Relaxed structures from a DFT study of W at the Σ5 (310)[001] symmetric tilt grain boundary in bcc Mo

They can include metastable forms and reference structures, such as a clean host or a free molecule. Learned potentials proposed many of the starting structures, and made any amorphous part.

A periodic cell (Mo129W), relaxed in r2SCAN with the first 15 atoms held:
130
Lattice="7.8769 4.9818 0 -7.8769 4.9818 0 0 0 26.3914" pbc="T T T"
Mo -4.726 4.444 0
Mo -1.575 4.444 0
Mo 1.575 4.444 0
Mo 4.726 4.444 0
Mo 0 9.426 0
Mo -1.998 1.502 1.194
Mo 1.153 1.502 1.194
Mo -3.573 6.484 1.194
Mo -0.422 6.484 1.194
Mo 2.728 6.484 1.194
Mo -1.153 1.502 25.198
Mo 1.998 1.502 25.198
Mo -2.728 6.484 25.198
Mo 0.422 6.484 25.198
Mo 3.573 6.484 25.198
Mo -3.47 3.498 2.113
Mo -0.32 3.498 2.113
Mo 2.831 3.498 2.113
Mo -1.895 8.48 2.113
Mo 1.256 8.479 2.113
Mo -0.338 0.487 3.111
Mo -5.064 5.468 3.11
Mo -1.914 5.468 3.111
Mo 1.237 5.468 3.111
Mo 4.388 5.468 3.11
Mo -1.906 2.496 4.117
Mo 1.245 2.496 4.117
Mo -3.481 7.478 4.117
Mo -0.33 7.478 4.117
Mo 2.82 7.478 4.117
Mo -6.632 4.48 5.101
Mo -3.481 4.481 5.101
Mo -0.331 4.48 5.101
Mo 2.82 4.481 5.101
Mo 5.971 4.48 5.101
Mo -0.333 1.489 6.092
Mo -5.059 6.471 6.093
Mo -1.908 6.47 6.094
Mo 1.242 6.47 6.094
Mo 4.392 6.47 6.093
Mo -5.058 3.487 7.101
Mo -1.908 3.488 7.103
Mo 1.243 3.488 7.102
Mo 4.393 3.487 7.101
Mo -0.332 8.47 7.103
Mo -6.631 5.479 8.096
Mo -3.482 5.477 8.096
Mo -0.331 5.476 8.096
Mo 2.82 5.477 8.096
Mo 5.97 5.479 8.096
Mo -3.481 2.481 9.079
Mo -0.33 2.479 9.08
Mo 2.821 2.481 9.079
Mo -1.907 7.461 9.077
Mo 1.246 7.462 9.079
Mo -5.068 4.488 10.086
Mo -1.915 4.49 10.086
Mo 1.237 4.489 10.085
Mo 4.388 4.488 10.086
W -0.34 9.471 10.085
Mo -1.895 1.481 11.087
Mo 1.257 1.48 11.086
Mo -3.47 6.46 11.085
Mo -0.319 6.463 11.084
Mo 2.833 6.459 11.084
Mo -3.574 3.478 12.004
Mo -0.421 3.48 12.004
Mo 2.729 3.478 12.005
Mo -1.997 8.457 12.005
Mo 1.158 8.453 12.01
Mo -0.002 0.531 13.192
Mo -4.725 5.513 13.196
Mo -1.573 5.515 13.195
Mo 1.577 5.515 13.196
Mo 4.725 5.516 13.196
Mo -2.726 3.472 14.39
Mo 0.425 3.472 14.39
Mo 3.575 3.472 14.39
Mo -1.151 8.454 14.393
Mo 2.001 8.455 14.396
Mo -1.255 1.478 15.308
Mo 1.896 1.478 15.309
Mo -2.83 6.459 15.31
Mo 0.321 6.46 15.309
Mo 3.472 6.459 15.31
Mo -4.387 4.49 16.308
Mo -1.237 4.49 16.307
Mo 1.914 4.49 16.307
Mo 5.065 4.49 16.308
Mo 0.338 9.472 16.307
Mo -2.819 2.481 17.314
Mo 0.331 2.481 17.313
Mo 3.482 2.481 17.313
Mo -1.244 7.463 17.314
Mo 1.907 7.463 17.315
Mo -5.969 5.479 18.299
Mo -2.818 5.479 18.299
Mo 0.332 5.478 18.299
Mo 3.483 5.478 18.299
Mo 6.634 5.479 18.298
Mo -4.395 3.488 19.29
Mo -1.244 3.488 19.29
Mo 1.907 3.488 19.29
Mo 5.057 3.488 19.29
Mo 0.331 8.47 19.29
Mo 0.331 1.488 20.299
Mo -4.395 6.47 20.299
Mo -1.244 6.47 20.299
Mo 1.907 6.47 20.299
Mo 5.057 6.47 20.299
Mo -5.969 4.48 21.292
Mo -2.818 4.48 21.292
Mo 0.333 4.48 21.292
Mo 3.484 4.48 21.292
Mo 6.634 4.48 21.292
Mo -1.244 2.496 22.276
Mo 1.907 2.496 22.276
Mo -2.819 7.478 22.276
Mo 0.332 7.478 22.276
Mo 3.482 7.478 22.276
Mo 0.337 0.487 23.281
Mo -4.389 5.469 23.281
Mo -1.238 5.469 23.281
Mo 1.913 5.469 23.281
Mo 5.064 5.469 23.281
Mo -2.832 3.498 24.281
Mo 0.319 3.498 24.281
Mo 3.469 3.498 24.281
Mo -1.257 8.48 24.281
Mo 1.894 8.479 24.281

A periodic cell (Mo129W), relaxed in r2SCAN with the first 15 atoms held:
130
Lattice="7.8769 4.9818 0 -7.8769 4.9818 0 0 0 26.3914" pbc="T T T"
Mo -4.726 4.444 0
Mo -1.575 4.444 0
Mo 1.575 4.444 0
Mo 4.726 4.444 0
Mo 0 9.426 0
Mo -1.998 1.502 1.194
Mo 1.153 1.502 1.194
Mo -3.573 6.484 1.194
Mo -0.422 6.484 1.194
Mo 2.728 6.484 1.194
Mo -1.153 1.502 25.198
Mo 1.998 1.502 25.198
Mo -2.728 6.484 25.198
Mo 0.422 6.484 25.198
Mo 3.573 6.484 25.198
Mo -3.47 3.498 2.113
Mo -0.319 3.498 2.113
Mo 2.832 3.498 2.113
Mo -1.894 8.479 2.113
Mo 1.257 8.48 2.113
Mo -0.337 0.486 3.111
Mo -5.063 5.468 3.11
Mo -1.913 5.468 3.111
Mo 1.238 5.468 3.111
Mo 4.389 5.468 3.111
Mo -1.904 2.496 4.117
Mo 1.247 2.495 4.117
Mo -3.48 7.477 4.117
Mo -0.329 7.477 4.117
Mo 2.822 7.478 4.117
Mo -6.63 4.48 5.1
Mo -3.48 4.48 5.1
Mo -0.329 4.48 5.1
Mo 2.822 4.48 5.101
Mo 5.973 4.48 5.1
Mo -0.331 1.488 6.093
Mo -5.058 6.47 6.093
Mo -1.906 6.47 6.093
Mo 1.245 6.47 6.093
Mo 4.395 6.47 6.094
Mo -5.056 3.487 7.102
Mo -1.905 3.487 7.101
Mo 1.245 3.487 7.102
Mo 4.396 3.488 7.101
Mo -0.329 8.47 7.101
Mo -6.63 5.477 8.095
Mo -3.479 5.477 8.095
Mo -0.327 5.477 8.095
Mo 2.823 5.478 8.096
Mo 5.974 5.478 8.096
Mo -3.478 2.478 9.079
Mo -0.326 2.479 9.079
Mo 2.823 2.481 9.076
Mo -1.902 7.462 9.077
Mo 1.248 7.461 9.078
Mo -5.062 4.488 10.084
Mo -1.909 4.486 10.082
Mo 1.24 4.488 10.086
Mo 4.391 4.488 10.086
Mo -0.335 9.472 10.085
Mo -1.89 1.48 11.085
Mo 1.263 1.478 11.086
W -3.465 6.46 11.08
Mo -0.318 6.461 11.083
Mo 2.834 6.461 11.085
Mo -3.567 3.479 12.002
Mo -0.417 3.475 12.004
Mo 2.738 3.473 12.004
Mo -1.99 8.466 12.004
Mo 1.156 8.456 12.005
Mo 0.002 0.532 13.196
Mo -4.727 5.511 13.201
Mo -1.588 5.519 13.182
Mo 1.574 5.516 13.195
Mo 4.725 5.518 13.197
Mo -2.731 3.473 14.391
Mo 0.42 3.475 14.391
Mo 3.571 3.474 14.396
Mo -1.155 8.452 14.395
Mo 1.992 8.45 14.394
Mo -1.258 1.478 15.309
Mo 1.892 1.48 15.311
Mo -2.834 6.46 15.312
Mo 0.317 6.459 15.309
Mo 3.468 6.46 15.31
Mo -4.392 4.49 16.308
Mo -1.241 4.491 16.306
Mo 1.911 4.49 16.308
Mo 5.062 4.491 16.309
Mo 0.335 9.473 16.309
Mo -2.823 2.482 17.314
Mo 0.328 2.482 17.314
Mo 3.478 2.482 17.315
Mo -1.248 7.464 17.315
Mo 1.904 7.463 17.315
Mo -5.972 5.479 18.299
Mo -2.822 5.479 18.299
Mo 0.329 5.479 18.299
Mo 3.48 5.479 18.299
Mo 6.631 5.479 18.299
Mo -4.398 3.488 19.291
Mo -1.247 3.488 19.29
Mo 1.904 3.488 19.291
Mo 5.055 3.488 19.291
Mo 0.328 8.47 19.291
Mo 0.329 1.489 20.299
Mo -4.397 6.47 20.299
Mo -1.246 6.47 20.299
Mo 1.904 6.471 20.299
Mo 5.055 6.471 20.299
Mo -5.971 4.48 21.292
Mo -2.82 4.48 21.292
Mo 0.331 4.48 21.292
Mo 3.482 4.48 21.292
Mo 6.633 4.48 21.292
Mo -1.245 2.496 22.276
Mo 1.905 2.496 22.276
Mo -2.821 7.478 22.276
Mo 0.33 7.478 22.276
Mo 3.481 7.478 22.276
Mo 0.336 0.487 23.282
Mo -4.39 5.469 23.282
Mo -1.239 5.469 23.281
Mo 1.912 5.469 23.281
Mo 5.062 5.469 23.282
Mo -2.833 3.498 24.281
Mo 0.318 3.498 24.281
Mo 3.469 3.498 24.281
Mo -1.257 8.48 24.281
Mo 1.893 8.479 24.281

A periodic cell (Mo129W), relaxed in r2SCAN with the first 15 atoms held:
130
Lattice="7.8769 4.9818 0 -7.8769 4.9818 0 0 0 26.3914" pbc="T T T"
Mo -4.726 4.444 0
Mo -1.575 4.444 0
Mo 1.575 4.444 0
Mo 4.726 4.444 0
Mo 0 9.426 0
Mo -1.998 1.502 1.194
Mo 1.153 1.502 1.194
Mo -3.573 6.484 1.194
Mo -0.422 6.484 1.194
Mo 2.728 6.484 1.194
Mo -1.153 1.502 25.198
Mo 1.998 1.502 25.198
Mo -2.728 6.484 25.198
Mo 0.422 6.484 25.198
Mo 3.573 6.484 25.198
Mo -3.47 3.498 2.113
Mo -0.32 3.498 2.113
Mo 2.831 3.498 2.113
Mo -1.895 8.48 2.113
Mo 1.256 8.48 2.113
Mo -0.338 0.487 3.11
Mo -5.064 5.469 3.11
Mo -1.914 5.468 3.11
Mo 1.237 5.469 3.11
Mo 4.388 5.468 3.11
Mo -1.906 2.496 4.117
Mo 1.245 2.496 4.116
Mo -3.481 7.478 4.116
Mo -0.331 7.478 4.116
Mo 2.82 7.478 4.116
Mo -6.633 4.481 5.1
Mo -3.482 4.481 5.1
Mo -0.331 4.481 5.1
Mo 2.82 4.481 5.1
Mo 5.971 4.481 5.1
Mo -0.333 1.489 6.093
Mo -5.059 6.471 6.093
Mo -1.909 6.471 6.093
Mo 1.241 6.471 6.092
Mo 4.392 6.471 6.093
Mo -5.059 3.488 7.102
Mo -1.908 3.489 7.102
Mo 1.242 3.489 7.102
Mo 4.393 3.488 7.101
Mo -0.332 8.47 7.1
Mo -6.632 5.479 8.095
Mo -3.482 5.478 8.095
Mo -0.331 5.478 8.096
Mo 2.819 5.479 8.094
Mo 5.971 5.48 8.094
Mo -3.481 2.481 9.078
Mo -0.33 2.482 9.079
Mo 2.819 2.481 9.077
Mo -1.907 7.463 9.077
Mo 1.246 7.463 9.076
Mo -5.066 4.489 10.084
Mo -1.915 4.488 10.084
Mo 1.236 4.489 10.084
Mo 4.385 4.491 10.082
Mo -0.338 9.474 10.079
Mo -1.894 1.48 11.085
Mo 1.256 1.481 11.087
Mo -3.474 6.458 11.08
Mo -0.321 6.463 11.081
Mo 2.83 6.463 11.084
Mo -3.575 3.477 12.004
Mo -0.422 3.48 12.004
Mo 2.736 3.478 12.004
W -1.989 8.457 11.997
Mo 1.15 8.458 12.004
Mo -0.008 0.523 13.188
Mo -4.727 5.511 13.198
Mo -1.575 5.524 13.196
Mo 1.577 5.513 13.195
Mo 4.724 5.515 13.196
Mo -2.727 3.474 14.39
Mo 0.424 3.469 14.389
Mo 3.58 3.469 14.388
Mo -1.149 8.452 14.406
Mo 1.996 8.453 14.391
Mo -1.255 1.477 15.309
Mo 1.896 1.475 15.309
Mo -2.83 6.457 15.314
Mo 0.323 6.456 15.313
Mo 3.471 6.46 15.311
Mo -4.388 4.489 16.308
Mo -1.237 4.488 16.307
Mo 1.915 4.487 16.306
Mo 5.063 4.49 16.31
Mo 0.34 9.472 16.313
Mo -2.82 2.481 17.314
Mo 0.331 2.481 17.314
Mo 3.482 2.481 17.314
Mo -1.244 7.461 17.319
Mo 1.907 7.462 17.315
Mo -5.969 5.477 18.299
Mo -2.818 5.478 18.299
Mo 0.333 5.477 18.3
Mo 3.483 5.478 18.299
Mo 6.634 5.478 18.3
Mo -4.395 3.487 19.291
Mo -1.244 3.487 19.29
Mo 1.907 3.487 19.291
Mo 5.057 3.487 19.291
Mo 0.331 8.469 19.292
Mo 0.331 1.488 20.3
Mo -4.395 6.47 20.299
Mo -1.244 6.469 20.301
Mo 1.907 6.47 20.3
Mo 5.058 6.47 20.299
Mo -5.968 4.479 21.293
Mo -2.818 4.479 21.293
Mo 0.333 4.479 21.293
Mo 3.484 4.479 21.293
Mo 6.634 4.479 21.293
Mo -1.244 2.495 22.276
Mo 1.907 2.495 22.276
Mo -2.819 7.477 22.276
Mo 0.332 7.477 22.277
Mo 3.482 7.477 22.276
Mo 0.338 0.487 23.282
Mo -4.389 5.468 23.282
Mo -1.238 5.468 23.282
Mo 1.913 5.468 23.282
Mo 5.063 5.468 23.282
Mo -2.832 3.497 24.281
Mo 0.319 3.497 24.281
Mo 3.469 3.498 24.281
Mo -1.257 8.479 24.281
Mo 1.894 8.479 24.281

A periodic cell (Mo129W), relaxed in r2SCAN with the first 15 atoms held:
130
Lattice="7.8769 4.9818 0 -7.8769 4.9818 0 0 0 26.3914" pbc="T T T"
Mo -4.726 4.444 0
Mo -1.575 4.444 0
Mo 1.575 4.444 0
Mo 4.726 4.444 0
Mo 0 9.426 0
Mo -1.998 1.502 1.194
Mo 1.153 1.502 1.194
Mo -3.573 6.484 1.194
Mo -0.422 6.484 1.194
Mo 2.728 6.484 1.194
Mo -1.153 1.502 25.198
Mo 1.998 1.502 25.198
Mo -2.728 6.484 25.198
Mo 0.422 6.484 25.198
Mo 3.573 6.484 25.198
Mo -3.47 3.498 2.113
Mo -0.319 3.497 2.113
Mo 2.832 3.498 2.113
Mo -1.894 8.479 2.113
Mo 1.257 8.479 2.113
Mo -0.337 0.486 3.111
Mo -5.063 5.468 3.111
Mo -1.912 5.468 3.111
Mo 1.239 5.468 3.111
Mo 4.389 5.468 3.111
Mo -1.903 2.495 4.117
Mo 1.248 2.495 4.117
Mo -3.479 7.477 4.117
Mo -0.328 7.477 4.117
Mo 2.823 7.477 4.117
Mo -6.629 4.48 5.101
Mo -3.478 4.48 5.101
Mo -0.328 4.48 5.101
Mo 2.823 4.48 5.101
Mo 5.974 4.48 5.101
Mo -0.33 1.488 6.093
Mo -5.056 6.47 6.093
Mo -1.905 6.47 6.093
Mo 1.245 6.469 6.093
Mo 4.396 6.47 6.094
Mo -5.054 3.488 7.102
Mo -1.903 3.487 7.103
Mo 1.247 3.487 7.102
Mo 4.398 3.487 7.102
Mo -0.328 8.469 7.102
Mo -6.628 5.478 8.096
Mo -3.477 5.478 8.096
Mo -0.326 5.478 8.096
Mo 2.826 5.478 8.097
Mo 5.975 5.478 8.096
Mo -3.475 2.48 9.079
Mo -0.325 2.479 9.077
Mo 2.826 2.48 9.079
Mo -1.9 7.463 9.077
Mo 1.252 7.463 9.076
Mo -5.059 4.488 10.084
Mo -1.908 4.489 10.086
Mo 1.243 4.488 10.083
Mo 4.392 4.489 10.086
Mo -0.334 9.471 10.085
Mo -1.89 1.476 11.084
Mo 1.264 1.477 11.082
Mo -3.46 6.46 11.085
Mo -0.308 6.463 11.08
Mo 2.839 6.462 11.086
Mo -3.559 3.48 12.002
Mo -0.409 3.47 11.997
Mo 2.732 3.476 12.004
Mo -1.991 8.454 12.004
Mo 1.164 8.462 12
Mo 0.004 0.531 13.197
Mo -4.715 5.517 13.196
W -1.574 5.512 13.195
Mo 1.566 5.516 13.194
Mo 4.724 5.513 13.193
Mo -2.74 3.467 14.397
Mo 0.41 3.477 14.392
Mo 3.564 3.477 14.394
Mo -1.158 8.45 14.39
Mo 1.996 8.454 14.39
Mo -1.259 1.475 15.308
Mo 1.89 1.48 15.306
Mo -2.84 6.463 15.312
Mo 0.312 6.46 15.308
Mo 3.465 6.459 15.31
Mo -4.395 4.49 16.309
Mo -1.244 4.491 16.307
Mo 1.907 4.49 16.308
Mo 5.059 4.49 16.307
Mo 0.334 9.472 16.306
Mo -2.825 2.481 17.315
Mo 0.326 2.481 17.313
Mo 3.475 2.482 17.316
Mo -1.249 7.464 17.315
Mo 1.901 7.463 17.313
Mo -5.975 5.479 18.298
Mo -2.824 5.479 18.299
Mo 0.327 5.479 18.298
Mo 3.479 5.479 18.299
Mo 6.629 5.479 18.298
Mo -4.399 3.488 19.29
Mo -1.249 3.488 19.29
Mo 1.902 3.489 19.29
Mo 5.053 3.488 19.29
Mo 0.327 8.47 19.29
Mo 0.327 1.489 20.299
Mo -4.399 6.47 20.3
Mo -1.248 6.47 20.299
Mo 1.903 6.47 20.299
Mo 5.054 6.47 20.299
Mo -5.972 4.48 21.292
Mo -2.821 4.48 21.292
Mo 0.33 4.48 21.292
Mo 3.481 4.48 21.292
Mo 6.631 4.48 21.292
Mo -1.246 2.496 22.276
Mo 1.904 2.496 22.276
Mo -2.822 7.478 22.276
Mo 0.329 7.478 22.276
Mo 3.48 7.478 22.276
Mo 0.336 0.487 23.281
Mo -4.39 5.469 23.282
Mo -1.24 5.469 23.281
Mo 1.911 5.469 23.281
Mo 5.062 5.469 23.281
Mo -2.833 3.498 24.281
Mo 0.318 3.498 24.281
Mo 3.468 3.498 24.281
Mo -1.258 8.48 24.281
Mo 1.893 8.479 24.281

A slab (Mo129W), relaxed in r2SCAN with the first 15 atoms held:
130
Lattice="7.8769 4.9818 0 -7.8769 4.9818 0 0 0 37.72" pbc="T T F"
Mo -1.161 1.522 17.173
Mo 1.989 1.522 17.173
Mo -2.737 6.504 17.173
Mo 0.414 6.504 17.173
Mo 3.565 6.504 17.173
Mo -4.721 4.457 18.357
Mo -1.57 4.457 18.357
Mo 1.581 4.457 18.357
Mo 4.732 4.457 18.357
Mo 0.005 9.439 18.357
Mo -1.973 1.498 19.564
Mo 1.178 1.498 19.564
Mo -3.548 6.48 19.564
Mo -0.397 6.48 19.564
Mo 2.754 6.48 19.564
Mo -2.829 3.411 6.492
Mo 0.322 3.411 6.492
Mo 3.473 3.411 6.493
Mo -1.253 8.393 6.492
Mo 1.897 8.393 6.492
Mo -1.256 1.574 7.282
Mo 1.894 1.574 7.282
Mo -2.832 6.556 7.282
Mo 0.319 6.556 7.282
Mo 3.47 6.556 7.282
Mo -4.408 4.508 8.245
Mo -1.257 4.508 8.245
Mo 1.893 4.508 8.245
Mo 5.044 4.508 8.245
Mo 0.318 9.49 8.245
Mo -2.829 2.501 9.289
Mo 0.321 2.501 9.289
Mo 3.472 2.501 9.289
Mo -1.254 7.483 9.289
Mo 1.897 7.483 9.289
Mo -5.981 5.489 10.256
Mo -2.83 5.489 10.256
Mo 0.32 5.489 10.256
Mo 3.471 5.489 10.256
Mo 6.622 5.489 10.256
Mo -4.403 3.507 11.27
Mo -1.252 3.507 11.27
Mo 1.899 3.507 11.27
Mo 5.049 3.507 11.27
Mo 0.323 8.489 11.27
Mo 0.317 1.517 12.264
Mo -4.409 6.499 12.264
Mo -1.258 6.499 12.264
Mo 1.893 6.499 12.264
Mo 5.043 6.499 12.264
Mo -5.984 4.507 13.257
Mo -2.833 4.507 13.257
Mo 0.317 4.507 13.257
Mo 3.468 4.507 13.257
Mo 6.619 4.507 13.257
Mo -1.255 2.521 14.249
Mo 1.896 2.521 14.249
Mo -2.83 7.503 14.249
Mo 0.321 7.503 14.249
Mo 3.471 7.503 14.249
Mo 0.326 0.511 15.247
Mo -4.4 5.493 15.247
Mo -1.249 5.493 15.247
Mo 1.902 5.493 15.247
Mo 5.052 5.493 15.247
Mo -2.842 3.52 16.249
Mo 0.309 3.52 16.249
Mo 3.46 3.52 16.249
Mo -1.266 8.502 16.249
Mo 1.885 8.502 16.249
Mo -3.455 3.494 20.467
Mo -0.304 3.493 20.467
Mo 2.847 3.494 20.467
Mo -1.879 8.476 20.468
Mo 1.271 8.475 20.467
Mo -0.317 0.481 21.474
Mo -5.044 5.463 21.474
Mo -1.893 5.463 21.474
Mo 1.258 5.463 21.474
Mo 4.409 5.462 21.474
Mo -1.885 2.494 22.485
Mo 1.266 2.494 22.485
Mo -3.46 7.476 22.485
Mo -0.31 7.476 22.486
Mo 2.841 7.476 22.485
Mo -6.606 4.48 23.462
Mo -3.455 4.48 23.461
Mo -0.305 4.48 23.461
Mo 2.846 4.48 23.461
Mo 5.997 4.48 23.462
Mo -0.305 1.489 24.459
Mo -5.03 6.471 24.458
Mo -1.88 6.47 24.46
Mo 1.27 6.471 24.46
Mo 4.421 6.471 24.458
Mo -5.037 3.486 25.461
Mo -1.887 3.486 25.463
Mo 1.264 3.487 25.463
Mo 4.414 3.486 25.461
Mo -0.311 8.469 25.464
Mo -6.611 5.473 26.452
Mo -3.461 5.472 26.452
Mo -0.31 5.471 26.452
Mo 2.841 5.472 26.452
Mo 5.991 5.473 26.452
Mo -3.456 2.474 27.462
Mo -0.305 2.472 27.463
Mo 2.846 2.474 27.462
Mo -1.881 7.454 27.462
Mo 1.272 7.454 27.462
Mo -5.031 4.468 28.431
Mo -1.88 4.468 28.431
Mo 1.272 4.468 28.432
Mo 4.423 4.468 28.431
W -0.304 9.451 28.434
Mo -1.881 1.494 29.477
Mo 1.272 1.494 29.476
Mo -3.456 6.475 29.477
Mo -0.305 6.476 29.477
Mo 2.847 6.475 29.477
Mo -3.46 3.543 30.438
Mo -0.31 3.544 30.439
Mo 2.841 3.543 30.438
Mo -1.887 8.523 30.441
Mo 1.268 8.523 30.441
Mo -0.305 0.401 31.227
Mo -5.028 5.38 31.23
Mo -1.88 5.379 31.23
Mo 1.27 5.379 31.23
Mo 4.418 5.38 31.23

A slab (Mo129W), relaxed in r2SCAN with the first 15 atoms held:
130
Lattice="7.8769 4.9818 0 -7.8769 4.9818 0 0 0 37.72" pbc="T T F"
Mo -1.161 1.522 17.173
Mo 1.989 1.522 17.173
Mo -2.737 6.504 17.173
Mo 0.414 6.504 17.173
Mo 3.565 6.504 17.173
Mo -4.721 4.457 18.357
Mo -1.57 4.457 18.357
Mo 1.581 4.457 18.357
Mo 4.732 4.457 18.357
Mo 0.005 9.439 18.357
Mo -1.973 1.498 19.564
Mo 1.178 1.498 19.564
Mo -3.548 6.48 19.564
Mo -0.397 6.48 19.564
Mo 2.754 6.48 19.564
Mo -2.828 3.425 6.495
Mo 0.325 3.42 6.492
Mo 3.479 3.427 6.496
Mo -1.252 8.389 6.479
Mo 1.903 8.385 6.479
Mo -1.25 1.574 7.284
Mo 1.893 1.573 7.284
Mo -2.827 6.557 7.28
Mo 0.323 6.561 7.278
Mo 3.472 6.557 7.279
Mo -4.407 4.51 8.241
Mo -1.255 4.509 8.245
Mo 1.897 4.508 8.244
Mo 5.049 4.51 8.241
W 0.321 9.489 8.25
Mo -2.826 2.502 9.288
Mo 0.325 2.5 9.288
Mo 3.475 2.502 9.288
Mo -1.253 7.484 9.288
Mo 1.901 7.484 9.288
Mo -5.976 5.491 10.258
Mo -2.828 5.489 10.255
Mo 0.323 5.488 10.256
Mo 3.475 5.489 10.255
Mo 6.624 5.49 10.258
Mo -4.399 3.507 11.27
Mo -1.249 3.507 11.269
Mo 1.901 3.507 11.269
Mo 5.051 3.507 11.27
Mo 0.326 8.489 11.269
Mo 0.32 1.517 12.265
Mo -4.406 6.499 12.265
Mo -1.256 6.499 12.264
Mo 1.895 6.499 12.264
Mo 5.045 6.499 12.265
Mo -5.982 4.507 13.256
Mo -2.831 4.508 13.256
Mo 0.32 4.507 13.256
Mo 3.47 4.508 13.256
Mo 6.621 4.507 13.256
Mo -1.253 2.521 14.248
Mo 1.898 2.521 14.249
Mo -2.828 7.502 14.248
Mo 0.322 7.503 14.248
Mo 3.473 7.502 14.248
Mo 0.327 0.511 15.246
Mo -4.399 5.493 15.247
Mo -1.248 5.494 15.246
Mo 1.903 5.493 15.246
Mo 5.054 5.493 15.247
Mo -2.841 3.52 16.248
Mo 0.31 3.52 16.248
Mo 3.461 3.52 16.248
Mo -1.266 8.502 16.248
Mo 1.885 8.502 16.248
Mo -3.455 3.494 20.467
Mo -0.305 3.493 20.467
Mo 2.846 3.493 20.467
Mo -1.88 8.475 20.467
Mo 1.271 8.475 20.467
Mo -0.319 0.481 21.474
Mo -5.045 5.463 21.474
Mo -1.894 5.463 21.474
Mo 1.257 5.463 21.474
Mo 4.407 5.463 21.474
Mo -1.887 2.494 22.485
Mo 1.263 2.495 22.485
Mo -3.463 7.476 22.485
Mo -0.312 7.476 22.485
Mo 2.839 7.476 22.485
Mo -6.609 4.48 23.461
Mo -3.458 4.48 23.462
Mo -0.307 4.48 23.462
Mo 2.843 4.48 23.462
Mo 5.994 4.48 23.462
Mo -0.308 1.49 24.46
Mo -5.034 6.472 24.46
Mo -1.883 6.472 24.46
Mo 1.267 6.472 24.46
Mo 4.418 6.472 24.46
Mo -5.041 3.488 25.463
Mo -1.89 3.488 25.463
Mo 1.26 3.488 25.463
Mo 4.411 3.488 25.463
Mo -0.315 8.47 25.463
Mo -6.616 5.474 26.452
Mo -3.465 5.474 26.452
Mo -0.314 5.474 26.452
Mo 2.837 5.474 26.452
Mo 5.987 5.474 26.452
Mo -3.46 2.474 27.462
Mo -0.309 2.474 27.462
Mo 2.842 2.474 27.462
Mo -1.884 7.456 27.462
Mo 1.266 7.456 27.462
Mo -5.035 4.47 28.431
Mo -1.884 4.47 28.431
Mo 1.267 4.47 28.431
Mo 4.417 4.47 28.431
Mo -0.309 9.452 28.431
Mo -1.885 1.495 29.476
Mo 1.266 1.495 29.477
Mo -3.46 6.477 29.476
Mo -0.309 6.477 29.476
Mo 2.842 6.477 29.476
Mo -3.466 3.543 30.439
Mo -0.315 3.543 30.439
Mo 2.836 3.543 30.438
Mo -1.891 8.525 30.438
Mo 1.26 8.525 30.439
Mo -0.313 0.398 31.229
Mo -5.039 5.38 31.229
Mo -1.888 5.38 31.229
Mo 1.263 5.38 31.229
Mo 4.413 5.38 31.229
